Relaxed structures from a DFT study of interstitial B at the (103)[010] symmetric tilt grain boundary in C11b WSi2

They can include metastable forms and reference structures, such as a clean host or a free molecule. Learned potentials proposed many of the starting structures, and made any amorphous part.

A periodic cell (1 B, 140 Si and 70 W atoms), relaxed in r2SCAN with the first 15 atoms held:
211
Lattice="8.029 -6.1993 0 8.029 6.1993 0 0 0 28.3494" pbc="T T T"
Si 8.029 -5.702 0
W 6.423 -3.681 0
W 9.635 -3.681 0
Si 4.817 -1.635 0
Si 8.029 -1.635 0
Si 11.241 -1.635 0
Si 3.212 0.497 0
Si 6.423 0.497 0
Si 9.635 0.497 0
Si 12.846 0.497 0
W 4.817 2.518 0
W 8.029 2.518 0
W 11.241 2.518 0
Si 6.423 4.564 0
Si 9.635 4.564 0
Si 8.029 -4.111 2.025
Si 3.212 -2.028 2.022
Si 6.423 -2.028 2.022
Si 9.635 -2.028 2.022
Si 12.846 -2.028 2.022
W 1.605 0.027 2.037
W 4.817 0.027 2.038
W 8.028 0.027 2.038
W 11.24 0.027 2.038
W 14.451 0.027 2.037
Si 3.211 2.088 2.025
Si 6.423 2.088 2.025
Si 9.635 2.088 2.025
Si 12.846 2.088 2.025
Si 8.029 4.171 2.022
W 4.818 -2.459 4.044
W 8.029 -2.459 4.044
W 11.24 -2.459 4.043
Si 3.212 -0.403 4.04
Si 6.423 -0.403 4.041
Si 9.634 -0.403 4.04
Si 12.846 -0.403 4.04
W 6.423 3.74 4.043
W 9.635 3.74 4.043
Si 8.029 5.796 4.04
Si 6.424 -4.519 4.054
Si 9.636 -4.519 4.054
Si 4.818 1.681 4.054
Si 8.029 1.681 4.054
Si 11.24 1.681 4.054
W 8.03 -4.955 6.063
Si 6.423 -2.894 6.053
Si 9.635 -2.895 6.053
Si 1.608 -0.816 6.069
Si 4.818 -0.815 6.072
Si 8.028 -0.815 6.072
Si 11.239 -0.815 6.069
Si 14.452 -0.816 6.069
W 3.212 1.244 6.064
W 6.423 1.244 6.064
W 9.634 1.244 6.064
W 12.845 1.244 6.063
Si 4.817 3.304 6.051
Si 8.029 3.304 6.051
Si 11.241 3.305 6.053
Si 4.817 -3.311 8.091
Si 8.03 -3.311 8.091
Si 11.241 -3.311 8.092
W 3.213 -1.25 8.081
W 9.633 -1.25 8.08
W 12.842 -1.251 8.074
W 6.423 -1.249 8.082
Si 1.609 0.809 8.07
Si 4.818 0.808 8.075
Si 8.028 0.808 8.075
Si 11.237 0.809 8.07
Si 14.452 0.808 8.067
Si 6.423 2.886 8.091
Si 9.634 2.888 8.092
W 8.033 4.948 8.074
Si 8.036 -5.808 10.084
W 6.423 -3.744 10.1
W 9.636 -3.745 10.105
Si 4.817 -1.687 10.095
Si 8.029 -1.687 10.095
Si 11.238 -1.689 10.091
Si 3.214 0.393 10.104
Si 6.423 0.394 10.108
Si 9.632 0.393 10.104
Si 12.839 0.391 10.084
W 4.816 2.45 10.11
W 8.03 2.45 10.11
W 11.239 2.454 10.105
Si 6.423 4.502 10.075
Si 9.636 4.511 10.091
W 14.452 -0.047 12.034
Si 8.044 -4.183 12.102
Si 3.214 -2.092 12.139
Si 6.423 -2.09 12.124
Si 9.632 -2.092 12.138
Si 12.845 -2.087 12.129
W 1.608 -0.03 12.102
W 4.821 -0.036 12.117
W 8.026 -0.036 12.116
W 11.239 -0.03 12.102
Si 3.216 2.027 12.129
Si 6.423 2.028 12.137
Si 9.63 2.027 12.129
Si 12.831 2.016 12.103
Si 8.03 4.112 12.129
Si 6.424 -4.706 13.98
Si 9.633 -4.592 14.142
Si 11.242 1.607 14.142
W 4.844 -2.548 14.212
W 8.002 -2.547 14.212
W 11.235 -2.504 14.173
Si 3.226 -0.486 14.166
Si 6.423 -0.47 14.161
Si 9.619 -0.486 14.166
Si 12.839 -0.466 14.154
Si 4.814 1.635 14.166
Si 8.033 1.635 14.166
W 6.423 3.711 14.172
W 9.641 3.695 14.173
Si 8.035 5.734 14.154
B 6.423 -3.774 15.766
Si 8.299 -4.193 16.246
Si 3.205 -2.057 16.21
Si 9.641 -2.057 16.21
Si 12.852 -2.048 16.202
W 4.81 0.004 16.245
W 8.036 0.004 16.245
Si 12.576 2.006 16.246
Si 3.231 2.057 16.209
Si 6.423 2.059 16.205
Si 9.615 2.057 16.209
Si 8.023 4.152 16.202
Si 6.423 -1.858 16.336
W 1.632 -0.025 16.256
W 11.214 -0.025 16.256
W 14.452 0.045 16.253
W 6.423 -3.705 18.22
W 4.817 2.484 18.239
W 8.029 2.484 18.239
Si 6.423 4.538 18.247
Si 8.037 -5.786 18.258
W 9.645 -3.717 18.258
Si 4.797 -1.653 18.279
Si 8.049 -1.653 18.279
Si 11.242 -1.663 18.259
Si 3.216 0.419 18.253
Si 6.423 0.442 18.257
Si 9.63 0.419 18.253
Si 12.838 0.413 18.258
W 11.23 2.483 18.258
Si 9.633 4.537 18.259
Si 4.821 -3.292 20.256
Si 8.026 -3.292 20.256
Si 11.256 -3.281 20.271
W 3.209 -1.227 20.274
W 6.423 -1.229 20.268
W 9.638 -1.227 20.274
W 12.85 -1.22 20.266
Si 1.611 0.833 20.286
Si 4.818 0.834 20.281
Si 8.029 0.834 20.281
Si 11.235 0.833 20.286
Si 14.452 0.839 20.28
Si 6.423 2.915 20.258
Si 9.62 2.919 20.271
W 8.025 4.979 20.266
W 8.029 -4.935 22.283
Si 6.423 -2.873 22.301
Si 9.634 -2.876 22.301
Si 1.605 -0.795 22.284
Si 4.818 -0.795 22.282
Si 8.029 -0.795 22.282
Si 11.242 -0.795 22.284
Si 14.452 -0.794 22.282
W 3.214 1.263 22.286
W 6.423 1.263 22.284
W 9.633 1.263 22.286
W 12.847 1.264 22.283
Si 4.82 3.327 22.302
Si 8.026 3.327 22.302
Si 11.241 3.324 22.301
Si 6.424 -4.504 24.297
Si 9.636 -4.504 24.298
W 4.818 -2.445 24.305
W 8.029 -2.445 24.305
W 11.241 -2.445 24.305
Si 3.212 -0.389 24.311
Si 6.423 -0.388 24.311
Si 9.635 -0.389 24.311
Si 12.847 -0.387 24.312
Si 4.818 1.696 24.298
Si 8.028 1.696 24.298
Si 11.24 1.696 24.298
W 6.423 3.755 24.305
W 9.634 3.755 24.306
Si 8.029 5.812 24.312
Si 8.029 -4.102 26.327
Si 3.212 -2.019 26.33
Si 6.424 -2.019 26.331
Si 9.635 -2.019 26.331
Si 12.847 -2.019 26.331
W 1.605 0.036 26.31
W 4.817 0.035 26.31
W 8.029 0.035 26.31
W 11.241 0.036 26.31
W 14.452 0.036 26.31
Si 3.212 2.097 26.327
Si 6.423 2.097 26.327
Si 9.635 2.097 26.327
Si 12.847 2.097 26.326
Si 8.03 4.18 26.331

A periodic cell (140 Si and 70 W atoms), relaxed in r2SCAN with the first 15 atoms held:
210
Lattice="8.029 -6.1993 0 8.029 6.1993 0 0 0 28.3494" pbc="T T T"
Si 8.029 -5.702 0
W 6.423 -3.681 0
W 9.635 -3.681 0
Si 4.817 -1.635 0
Si 8.029 -1.635 0
Si 11.241 -1.635 0
Si 3.212 0.497 0
Si 6.423 0.497 0
Si 9.635 0.497 0
Si 12.846 0.497 0
W 4.817 2.518 0
W 8.029 2.518 0
W 11.241 2.518 0
Si 6.423 4.564 0
Si 9.635 4.564 0
Si 8.029 -4.107 2.029
Si 3.212 -2.024 2.026
Si 6.423 -2.024 2.026
Si 9.635 -2.024 2.026
Si 12.847 -2.024 2.026
W 1.606 0.031 2.043
W 4.817 0.031 2.043
W 8.029 0.031 2.043
W 11.24 0.031 2.043
W 14.452 0.031 2.043
Si 3.212 2.092 2.029
Si 6.423 2.092 2.029
Si 9.635 2.092 2.029
Si 12.847 2.092 2.029
Si 8.029 4.175 2.026
Si 3.212 -0.396 4.05
Si 6.423 -0.396 4.05
Si 9.635 -0.396 4.05
Si 12.846 -0.396 4.05
Si 8.029 5.803 4.049
Si 6.423 -4.512 4.064
Si 9.635 -4.512 4.064
W 4.817 -2.453 4.053
W 8.029 -2.453 4.053
W 11.241 -2.453 4.053
Si 4.818 1.687 4.064
Si 8.029 1.687 4.064
Si 11.241 1.687 4.064
W 6.423 3.747 4.053
W 9.635 3.747 4.053
W 8.029 -4.946 6.077
Si 6.423 -2.885 6.065
Si 9.635 -2.885 6.065
Si 1.606 -0.806 6.085
Si 4.817 -0.806 6.085
Si 8.029 -0.806 6.085
Si 11.241 -0.806 6.085
Si 14.452 -0.806 6.085
W 3.211 1.253 6.077
W 6.423 1.253 6.077
W 9.634 1.253 6.077
W 12.846 1.253 6.077
Si 4.817 3.314 6.065
Si 8.029 3.314 6.065
Si 11.24 3.314 6.065
Si 4.817 -3.3 8.11
Si 8.029 -3.3 8.11
Si 11.24 -3.3 8.11
W 3.211 -1.239 8.097
W 6.423 -1.239 8.097
W 9.635 -1.239 8.097
W 12.846 -1.239 8.097
Si 1.605 0.82 8.09
Si 4.817 0.82 8.09
Si 8.029 0.82 8.09
Si 11.24 0.82 8.09
Si 14.452 0.82 8.09
Si 6.423 2.899 8.11
Si 9.635 2.899 8.11
W 8.029 4.96 8.097
Si 8.029 -5.789 10.125
W 6.423 -3.732 10.122
W 9.634 -3.732 10.122
Si 4.817 -1.673 10.111
Si 8.028 -1.673 10.111
Si 11.24 -1.673 10.111
Si 3.211 0.411 10.125
Si 6.423 0.411 10.125
Si 9.634 0.411 10.126
Si 12.846 0.411 10.125
W 4.817 2.467 10.122
W 8.029 2.467 10.122
W 11.24 2.467 10.122
Si 6.423 4.526 10.111
Si 9.634 4.526 10.111
Si 8.028 -4.161 12.149
Si 3.211 -2.078 12.146
Si 6.423 -2.078 12.147
Si 9.634 -2.078 12.147
Si 12.846 -2.078 12.146
W 1.606 -0.016 12.131
W 4.817 -0.017 12.131
W 8.029 -0.017 12.132
W 11.24 -0.017 12.131
W 14.452 -0.016 12.131
Si 3.211 2.039 12.148
Si 6.423 2.038 12.149
Si 9.634 2.038 12.149
Si 12.846 2.039 12.149
Si 8.029 4.121 12.147
Si 6.423 -4.553 14.175
Si 9.634 -4.553 14.175
W 4.817 -2.503 14.175
W 8.029 -2.503 14.175
W 11.24 -2.503 14.175
Si 3.211 -0.48 14.175
Si 6.423 -0.481 14.175
Si 9.634 -0.481 14.175
Si 12.846 -0.48 14.175
Si 4.817 1.647 14.175
Si 8.029 1.646 14.175
Si 11.24 1.647 14.175
W 6.423 3.697 14.175
W 9.635 3.697 14.175
Si 8.028 5.719 14.175
Si 8.029 -4.161 16.201
Si 3.211 -2.078 16.204
Si 6.424 -2.078 16.203
Si 9.634 -2.078 16.203
Si 12.846 -2.078 16.204
W 1.606 -0.016 16.219
W 4.818 -0.017 16.219
W 8.029 -0.017 16.218
W 11.241 -0.017 16.219
W 14.453 -0.016 16.219
Si 3.211 2.039 16.201
Si 6.423 2.038 16.201
Si 9.634 2.038 16.201
Si 12.846 2.039 16.201
Si 8.029 4.121 16.203
Si 8.029 -5.789 18.225
W 6.423 -3.732 18.228
W 9.635 -3.732 18.228
Si 4.817 -1.673 18.239
Si 8.029 -1.673 18.239
Si 11.24 -1.673 18.239
Si 3.211 0.411 18.225
Si 6.423 0.41 18.224
Si 9.635 0.41 18.224
Si 12.846 0.411 18.225
W 4.817 2.467 18.228
W 8.029 2.467 18.228
W 11.24 2.467 18.228
Si 6.423 4.526 18.238
Si 9.634 4.526 18.238
Si 4.818 -3.3 20.24
Si 8.029 -3.3 20.24
Si 11.24 -3.3 20.24
Si 6.423 2.899 20.24
Si 9.635 2.899 20.24
W 3.212 -1.239 20.252
W 6.423 -1.239 20.253
W 9.635 -1.239 20.253
W 12.846 -1.239 20.252
Si 1.606 0.82 20.26
Si 4.817 0.82 20.26
Si 8.029 0.82 20.26
Si 11.24 0.82 20.26
Si 14.452 0.82 20.26
W 8.029 4.96 20.252
W 8.029 -4.946 22.272
Si 6.423 -2.885 22.285
Si 9.635 -2.885 22.285
Si 1.606 -0.806 22.265
Si 4.817 -0.806 22.264
Si 8.029 -0.806 22.265
Si 11.241 -0.806 22.264
Si 14.452 -0.806 22.265
W 3.211 1.253 22.272
W 6.423 1.253 22.272
W 9.634 1.253 22.272
W 12.846 1.253 22.272
Si 4.817 3.314 22.284
Si 8.029 3.314 22.285
Si 11.24 3.314 22.284
Si 6.423 -4.512 24.286
Si 9.635 -4.512 24.286
W 4.817 -2.452 24.296
W 8.029 -2.453 24.297
W 11.24 -2.452 24.296
Si 3.212 -0.396 24.3
Si 6.423 -0.396 24.3
Si 9.635 -0.396 24.3
Si 12.846 -0.396 24.3
Si 4.817 1.688 24.286
Si 8.029 1.687 24.286
Si 11.241 1.688 24.286
W 6.423 3.747 24.297
W 9.635 3.747 24.297
Si 8.029 5.803 24.3
Si 8.029 -4.107 26.321
Si 3.212 -2.024 26.323
Si 6.423 -2.024 26.323
Si 9.635 -2.024 26.323
Si 12.847 -2.024 26.323
W 1.605 0.031 26.306
W 4.817 0.031 26.306
W 8.028 0.031 26.306
W 11.24 0.031 26.306
W 14.451 0.031 26.306
Si 3.212 2.092 26.32
Si 6.423 2.093 26.321
Si 9.635 2.093 26.321
Si 12.847 2.092 26.32
Si 8.029 4.176 26.323

A slab (1 B, 140 Si and 70 W atoms), relaxed in r2SCAN with the first 15 atoms held:
211
Lattice="8.029 -6.1993 0 8.029 6.1993 0 0 0 39.41" pbc="T T F"
Si 8.028 -5.709 20.717
W 6.422 -3.69 20.716
W 9.634 -3.69 20.716
Si 4.816 -1.646 20.717
Si 8.028 -1.646 20.717
Si 11.24 -1.646 20.717
Si 3.211 0.49 20.717
Si 6.422 0.49 20.717
Si 9.634 0.49 20.717
Si 12.845 0.49 20.717
W 4.816 2.509 20.716
W 8.028 2.509 20.716
W 11.24 2.509 20.716
Si 6.422 4.553 20.717
Si 9.634 4.553 20.717
Si 3.218 -0.507 6.495
Si 6.429 -0.507 6.495
Si 9.641 -0.507 6.495
Si 12.852 -0.507 6.495
Si 8.035 5.692 6.495
Si 6.421 -4.493 6.585
Si 9.633 -4.493 6.586
Si 4.815 1.706 6.585
Si 8.027 1.707 6.586
Si 11.238 1.706 6.585
W 4.822 -2.531 6.668
W 8.034 -2.531 6.668
W 11.245 -2.531 6.668
W 6.428 3.669 6.668
W 9.639 3.669 6.668
W 1.608 -0.009 8.549
W 4.819 -0.009 8.549
W 8.031 -0.009 8.549
W 11.243 -0.009 8.549
W 14.454 -0.009 8.549
Si 8.032 -4.151 8.563
Si 3.215 -2.096 8.56
Si 6.426 -2.096 8.56
Si 9.638 -2.096 8.56
Si 12.849 -2.096 8.56
Si 3.214 2.049 8.563
Si 6.426 2.049 8.563
Si 9.638 2.049 8.563
Si 12.849 2.049 8.563
Si 8.032 4.103 8.56
Si 8.031 -5.788 10.571
W 6.425 -3.729 10.618
W 9.637 -3.729 10.618
Si 4.82 -1.665 10.595
Si 8.031 -1.665 10.595
Si 11.243 -1.665 10.595
Si 3.214 0.412 10.571
Si 6.426 0.412 10.571
Si 9.637 0.412 10.571
Si 12.849 0.411 10.571
W 4.819 2.471 10.618
W 8.031 2.471 10.618
W 11.243 2.471 10.618
Si 6.426 4.534 10.595
Si 9.637 4.534 10.595
Si 4.82 -3.306 12.607
Si 8.031 -3.306 12.607
Si 11.243 -3.306 12.607
W 3.214 -1.243 12.619
W 6.425 -1.243 12.619
W 9.637 -1.243 12.619
W 12.848 -1.243 12.619
Si 1.608 0.816 12.62
Si 4.819 0.816 12.62
Si 8.031 0.816 12.62
Si 11.243 0.816 12.62
Si 14.454 0.816 12.62
Si 6.425 2.893 12.607
Si 9.637 2.893 12.607
W 8.031 4.956 12.619
W 8.031 -4.952 14.645
Si 6.425 -2.892 14.65
Si 9.637 -2.892 14.65
Si 1.608 -0.811 14.628
Si 4.819 -0.811 14.628
Si 8.031 -0.811 14.628
Si 11.243 -0.811 14.628
Si 14.454 -0.811 14.628
W 3.213 1.247 14.645
W 6.425 1.247 14.645
W 9.637 1.247 14.645
W 12.848 1.247 14.645
Si 4.819 3.308 14.65
Si 8.031 3.308 14.65
Si 11.242 3.308 14.65
Si 6.425 -4.521 16.652
Si 9.636 -4.521 16.652
W 4.819 -2.46 16.666
W 8.031 -2.46 16.666
W 11.242 -2.46 16.666
Si 3.213 -0.405 16.667
Si 6.425 -0.406 16.667
Si 9.636 -0.406 16.667
Si 12.848 -0.406 16.667
Si 4.819 1.678 16.652
Si 8.031 1.678 16.652
Si 11.242 1.678 16.652
W 6.425 3.74 16.666
W 9.636 3.739 16.666
Si 8.031 5.794 16.667
Si 8.03 -4.114 18.689
Si 3.213 -2.034 18.69
Si 6.425 -2.033 18.691
Si 9.636 -2.033 18.691
Si 12.848 -2.034 18.691
W 1.608 0.024 18.677
W 4.819 0.024 18.678
W 8.031 0.024 18.677
W 11.243 0.024 18.677
W 14.455 0.024 18.678
Si 3.212 2.085 18.689
Si 6.424 2.085 18.689
Si 9.636 2.085 18.689
Si 12.848 2.085 18.689
Si 8.031 4.166 18.691
Si 8.026 -4.117 22.748
Si 3.21 -2.036 22.747
Si 6.421 -2.037 22.747
Si 9.632 -2.037 22.747
Si 12.844 -2.037 22.747
Si 3.209 2.082 22.748
Si 6.421 2.083 22.749
Si 9.633 2.083 22.749
Si 12.844 2.083 22.749
Si 8.026 4.163 22.747
W 1.602 0.021 22.75
W 4.814 0.022 22.753
W 8.025 0.022 22.752
W 11.236 0.022 22.752
W 14.447 0.022 22.753
Si 6.421 -4.522 24.783
Si 9.632 -4.522 24.785
W 4.815 -2.462 24.764
W 8.027 -2.462 24.762
W 11.239 -2.462 24.762
Si 3.21 -0.406 24.769
Si 6.422 -0.407 24.768
Si 9.633 -0.406 24.768
Si 12.843 -0.407 24.768
Si 4.815 1.677 24.784
Si 8.027 1.679 24.785
Si 11.239 1.679 24.785
W 6.421 3.738 24.764
W 9.633 3.738 24.765
Si 8.026 5.793 24.769
W 8.022 -4.953 26.786
Si 6.423 -2.895 26.792
Si 9.633 -2.897 26.792
Si 1.604 -0.811 26.809
Si 4.821 -0.815 26.808
Si 8.029 -0.817 26.808
Si 11.237 -0.817 26.807
Si 14.446 -0.815 26.807
W 3.214 1.246 26.786
W 6.423 1.246 26.79
W 9.633 1.248 26.79
W 12.843 1.246 26.79
Si 4.814 3.304 26.792
Si 8.027 3.309 26.792
Si 11.238 3.309 26.792
Si 4.815 -3.297 28.837
Si 8.031 -3.297 28.842
Si 11.235 -3.297 28.844
W 3.215 -1.234 28.799
W 6.425 -1.243 28.795
W 9.634 -1.241 28.794
W 12.841 -1.243 28.795
Si 1.604 0.826 28.82
Si 4.816 0.827 28.819
Si 8.03 0.822 28.817
Si 11.237 0.822 28.817
Si 14.451 0.827 28.818
Si 6.423 2.902 28.838
Si 9.634 2.902 28.842
W 8.022 4.965 28.799
W 9.63 -3.725 30.831
Si 6.427 0.387 30.839
Si 12.841 0.389 30.836
Si 9.634 4.566 30.839
Si 7.999 -5.787 30.866
W 6.406 -3.731 30.852
Si 4.839 -1.683 30.861
Si 8.04 -1.683 30.882
Si 11.229 -1.685 30.882
Si 3.238 0.416 30.866
Si 9.634 0.39 30.85
W 4.835 2.468 30.852
W 8.038 2.485 30.854
W 11.231 2.485 30.854
Si 6.398 4.517 30.86
W 8.005 -0.018 32.742
W 11.267 -0.017 32.741
W 1.606 0.053 32.73
Si 3.177 -1.976 32.808
W 4.857 -0.067 32.768
W 14.405 -0.069 32.766
Si 8.053 4.223 32.806
Si 6.484 -2.063 32.936
Si 12.777 -2.066 32.941
Si 6.395 1.99 32.913
Si 9.637 1.99 32.905
Si 12.877 1.994 32.915
Si 9.635 -1.927 32.969
Si 7.698 -4.249 33.154
B 9.636 -3.867 33.171
Si 3.55 1.957 33.172

A slab (1 B, 140 Si and 70 W atoms), relaxed in r2SCAN with the first 15 atoms held:
211
Lattice="8.029 -6.1993 0 8.029 6.1993 0 0 0 39.41" pbc="T T F"
Si 8.028 -5.709 20.717
W 6.422 -3.69 20.716
W 9.634 -3.69 20.716
Si 4.816 -1.646 20.717
Si 8.028 -1.646 20.717
Si 11.24 -1.646 20.717
Si 3.211 0.49 20.717
Si 6.422 0.49 20.717
Si 9.634 0.49 20.717
Si 12.845 0.49 20.717
W 4.816 2.509 20.716
W 8.028 2.509 20.716
W 11.24 2.509 20.716
Si 6.422 4.553 20.717
Si 9.634 4.553 20.717
B 8.027 -4.753 5.826
Si 6.141 -4.555 6.397
Si 9.914 -4.553 6.401
Si 3.086 -0.499 6.452
Si 6.443 -0.54 6.487
Si 9.622 -0.537 6.485
Si 12.972 -0.501 6.454
Si 8.033 5.709 6.455
W 8.034 -2.616 6.617
Si 8.029 1.683 6.564
Si 4.889 1.755 6.613
Si 11.169 1.754 6.611
W 4.756 -2.487 6.669
W 11.304 -2.487 6.672
W 6.476 3.687 6.691
W 9.585 3.687 6.69
Si 8.031 -4.188 8.528
Si 6.43 -2.117 8.525
Si 9.633 -2.115 8.528
W 4.821 -0.004 8.523
W 8.031 -0.029 8.528
W 11.239 -0.006 8.523
Si 3.202 -2.076 8.576
Si 12.859 -2.076 8.576
W 1.618 -0.003 8.586
W 14.444 -0.003 8.586
Si 3.208 2.065 8.568
Si 6.443 2.053 8.575
Si 9.617 2.052 8.574
Si 12.853 2.066 8.567
Si 8.031 4.134 8.617
Si 8.03 -5.781 10.578
W 6.421 -3.726 10.611
W 9.64 -3.726 10.612
Si 4.822 -1.664 10.587
Si 8.03 -1.675 10.575
Si 11.239 -1.664 10.588
Si 3.22 0.412 10.57
Si 6.423 0.405 10.563
Si 9.639 0.405 10.564
Si 12.841 0.412 10.57
W 4.824 2.471 10.618
W 8.031 2.463 10.625
W 11.238 2.47 10.618
Si 6.424 4.545 10.607
Si 9.637 4.544 10.607
Si 4.821 -3.305 12.603
Si 8.03 -3.305 12.602
Si 11.24 -3.305 12.603
W 3.217 -1.242 12.621
W 6.427 -1.244 12.615
W 9.634 -1.244 12.615
W 12.844 -1.242 12.621
Si 1.608 0.817 12.618
Si 4.822 0.818 12.619
Si 8.03 0.812 12.617
Si 11.24 0.818 12.619
Si 14.452 0.817 12.618
Si 6.425 2.895 12.611
Si 9.637 2.895 12.611
W 8.031 4.958 12.63
W 8.03 -4.951 14.644
Si 6.425 -2.892 14.647
Si 9.636 -2.892 14.647
Si 1.609 -0.811 14.628
Si 4.821 -0.811 14.626
Si 8.03 -0.812 14.626
Si 11.24 -0.811 14.626
Si 14.452 -0.812 14.628
W 3.214 1.248 14.644
W 6.425 1.247 14.646
W 9.635 1.247 14.646
W 12.847 1.248 14.644
Si 4.817 3.308 14.649
Si 11.243 3.308 14.649
Si 8.03 3.308 14.652
Si 6.425 -4.521 16.651
Si 9.636 -4.521 16.651
W 4.819 -2.46 16.666
W 8.03 -2.46 16.666
W 11.241 -2.46 16.666
Si 3.213 -0.405 16.666
Si 6.425 -0.405 16.666
Si 9.635 -0.406 16.666
Si 12.847 -0.405 16.666
Si 4.819 1.679 16.651
Si 8.03 1.678 16.652
Si 11.242 1.678 16.651
W 6.424 3.74 16.668
W 9.637 3.74 16.667
Si 8.03 5.794 16.666
Si 8.03 -4.115 18.687
Si 3.213 -2.034 18.69
Si 6.424 -2.034 18.689
Si 9.636 -2.034 18.689
Si 12.847 -2.034 18.689
W 1.608 0.023 18.678
W 4.819 0.023 18.678
W 8.031 0.023 18.678
W 11.242 0.023 18.678
W 14.454 0.023 18.678
Si 3.212 2.085 18.688
Si 6.424 2.085 18.688
Si 9.636 2.085 18.688
Si 12.848 2.085 18.688
Si 8.03 4.166 18.69
Si 8.026 -4.116 22.747
Si 3.209 -2.036 22.746
Si 6.421 -2.036 22.746
Si 9.632 -2.035 22.746
Si 12.844 -2.036 22.746
Si 3.209 2.084 22.747
Si 6.421 2.084 22.747
Si 9.632 2.084 22.747
Si 12.844 2.084 22.747
Si 8.026 4.164 22.746
W 1.601 0.022 22.754
W 4.813 0.022 22.754
W 8.025 0.023 22.754
W 11.236 0.023 22.754
W 14.448 0.022 22.754
Si 6.421 -4.52 24.784
Si 9.632 -4.52 24.784
W 4.815 -2.461 24.765
W 8.027 -2.461 24.765
W 11.238 -2.461 24.765
Si 3.209 -0.405 24.767
Si 6.421 -0.405 24.767
Si 9.632 -0.405 24.767
Si 12.844 -0.405 24.767
Si 4.815 1.679 24.784
Si 8.027 1.679 24.784
Si 11.238 1.679 24.784
W 6.421 3.739 24.765
W 9.632 3.739 24.765
Si 8.027 5.794 24.767
W 8.026 -4.952 26.792
Si 6.421 -2.892 26.789
Si 9.632 -2.892 26.789
Si 1.603 -0.814 26.805
Si 4.815 -0.814 26.805
Si 8.027 -0.814 26.805
Si 11.238 -0.814 26.805
Si 14.45 -0.814 26.805
W 3.209 1.248 26.792
W 6.421 1.248 26.792
W 9.632 1.248 26.792
W 12.844 1.248 26.792
Si 4.815 3.308 26.789
Si 8.027 3.308 26.789
Si 11.238 3.308 26.789
Si 4.815 -3.297 28.841
Si 8.027 -3.297 28.841
Si 11.239 -3.297 28.841
W 3.209 -1.237 28.793
W 6.421 -1.237 28.793
W 9.632 -1.237 28.793
W 12.844 -1.237 28.793
Si 1.604 0.827 28.817
Si 4.815 0.827 28.817
Si 8.027 0.827 28.817
Si 11.239 0.827 28.817
Si 14.45 0.827 28.817
Si 6.421 2.903 28.841
Si 9.633 2.903 28.841
W 8.027 4.963 28.793
Si 4.816 -1.659 30.848
Si 8.027 -1.659 30.848
Si 11.239 -1.659 30.848
Si 6.421 4.54 30.848
Si 9.633 4.54 30.848
Si 8.027 -5.804 30.851
W 6.421 -3.717 30.862
W 9.632 -3.717 30.863
Si 3.21 0.396 30.851
Si 6.422 0.396 30.851
Si 9.633 0.396 30.851
Si 12.845 0.396 30.851
W 4.815 2.483 30.862
W 8.027 2.483 30.862
W 11.238 2.483 30.862
W 1.606 -0.039 32.744
W 4.818 -0.039 32.744
W 8.029 -0.039 32.744
W 11.241 -0.039 32.744
W 14.452 -0.039 32.744
Si 3.205 -2.001 32.826
Si 6.417 -2.002 32.826
Si 9.628 -2.001 32.826
Si 12.84 -2.002 32.826
Si 8.023 4.198 32.826
Si 8.03 -4.215 32.917
Si 3.213 1.984 32.917
Si 6.424 1.984 32.917
Si 9.636 1.984 32.917
Si 12.848 1.984 32.917
